Relaxed structures: HfPtZn

In HfPtZn, a fraction x of the Zn atoms was replaced by Hg. Every composition used one cell of 12 atoms with 4 of these sites, and the atoms and the lattice relaxed.

HfPtZn (P21/m), relaxed in TM (VASP):
{"group": "P2_1/m", "cell": {"a": 4.302, "b": 5.193, "c": 4.976, "beta": 115.59}, "sites": [["Hf", "2e", 0.2951, 0.25, 0.5906], ["Pt", "2e", 0.3935, 0.75, 0.787], ["Zn", "2a", 0, 0, 0]]}

HfPtZn (P21/m), relaxed in HSE06 (our DFT code):
{"group": "P2_1/m", "cell": {"a": 4.363, "b": 5.249, "c": 5.006, "beta": 115.83}, "sites": [["Hf", "2e", 0.2966, 0.25, 0.5933], ["Pt", "2e", 0.3918, 0.75, 0.7836], ["Zn", "2a", 0, 0, 0]]}

Hf4Pt4Zn3Hg (P-1), relaxed in PBEsol (our DFT code):
{"group": "P-1", "cell": {"a": 4.943, "b": 6.893, "c": 6.893, "alpha": 101.36, "beta": 103.95, "gamma": 108.6}, "sites": [["Hf", "2i", 0.397, 0.9677, 0.7284], ["Hf", "2i", 0.4061, 0.4733, 0.2315], ["Hg", "1a", 0, 0, 0], ["Pt", "2i", 0.2287, 0.6681, 0.9386], ["Pt", "2i", 0.2311, 0.1764, 0.4468], ["Zn", "1g", 0, 0.5, 0.5], ["Zn", "2i", 0.0213, 0.7463, 0.2632]]}

Hf2Pt2ZnHg (P-1), relaxed in r2SCAN (our DFT code):
{"group": "P-1", "cell": {"a": 4.417, "b": 4.983, "c": 5.459, "alpha": 94.0, "beta": 90.01, "gamma": 116.3}, "sites": [["Hf", "2i", 0.3008, 0.6017, 0.7585], ["Hg", "1a", 0, 0, 0], ["Pt", "2i", 0.3805, 0.7608, 0.2788], ["Zn", "1b", 0, 0, 0.5]]}

Hf2Pt2ZnHg (P-1), relaxed in PBEsol (our DFT code):
{"group": "P-1", "cell": {"a": 4.403, "b": 4.939, "c": 5.435, "alpha": 94.08, "beta": 90.0, "gamma": 116.46}, "sites": [["Hf", "2i", 0.3014, 0.6029, 0.7592], ["Hg", "1a", 0, 0, 0], ["Pt", "2i", 0.3805, 0.761, 0.2787], ["Zn", "1b", 0, 0, 0.5]]}

Hf2Pt2ZnHg (P-1), relaxed in TM (VASP):
{"group": "P-1", "cell": {"a": 4.418, "b": 4.926, "c": 5.43, "alpha": 94.03, "beta": 90.02, "gamma": 116.61}, "sites": [["Hf", "2i", 0.3017, 0.6035, 0.7581], ["Hg", "1a", 0, 0, 0], ["Pt", "2i", 0.3805, 0.7609, 0.278], ["Zn", "1b", 0, 0, 0.5]]}

Hf2Pt2ZnHg (P-1), relaxed in HSE06 (our DFT code):
{"group": "P-1", "cell": {"a": 4.435, "b": 4.989, "c": 5.458, "alpha": 86.31, "beta": 90.0, "gamma": 63.62}, "sites": [["Hf", "2i", 0.3013, 0.3976, 0.7578], ["Hg", "1a", 0, 0, 0], ["Pt", "2i", 0.3814, 0.2371, 0.277], ["Zn", "1b", 0, 0, 0.5]]}

Hf4Pt4ZnHg3 (P-1), relaxed in PBEsol (our DFT code):
{"group": "P-1", "cell": {"a": 4.882, "b": 7.152, "c": 7.156, "alpha": 101.58, "beta": 109.26, "gamma": 104.95}, "sites": [["Hf", "2i", 0.3756, 0.977, 0.7195], ["Hf", "2i", 0.3883, 0.4745, 0.2124], ["Hg", "1a", 0, 0, 0], ["Hg", "2i", 0.029, 0.7486, 0.269], ["Pt", "2i", 0.2539, 0.6921, 0.9249], ["Pt", "2i", 0.2724, 0.2049, 0.4397], ["Zn", "1g", 0, 0.5, 0.5]]}

HfPtHg (P21/m), relaxed in r2SCAN (our DFT code):
{"group": "P2_1/m", "cell": {"a": 4.751, "b": 5.748, "c": 4.754, "beta": 119.95}, "sites": [["Hf", "2e", 0.3335, 0.75, 0.6657], ["Hg", "2a", 0, 0, 0], ["Pt", "2e", 0.3329, 0.25, 0.6676]]}

HfPtHg (P21/m), relaxed in PBEsol (our DFT code):
{"group": "P2_1/m", "cell": {"a": 4.722, "b": 5.705, "c": 4.725, "beta": 119.98}, "sites": [["Hf", "2e", 0.3325, 0.25, 0.6657], ["Hg", "2a", 0, 0, 0], ["Pt", "2e", 0.3343, 0.75, 0.6675]]}

HfPtHg (P21/m), relaxed in TM (VASP):
{"group": "P2_1/m", "cell": {"a": 4.724, "b": 5.706, "c": 4.725, "beta": 119.94}, "sites": [["Hf", "2e", 0.334, 0.75, 0.6669], ["Hg", "2a", 0, 0, 0], ["Pt", "2e", 0.3329, 0.25, 0.6665]]}
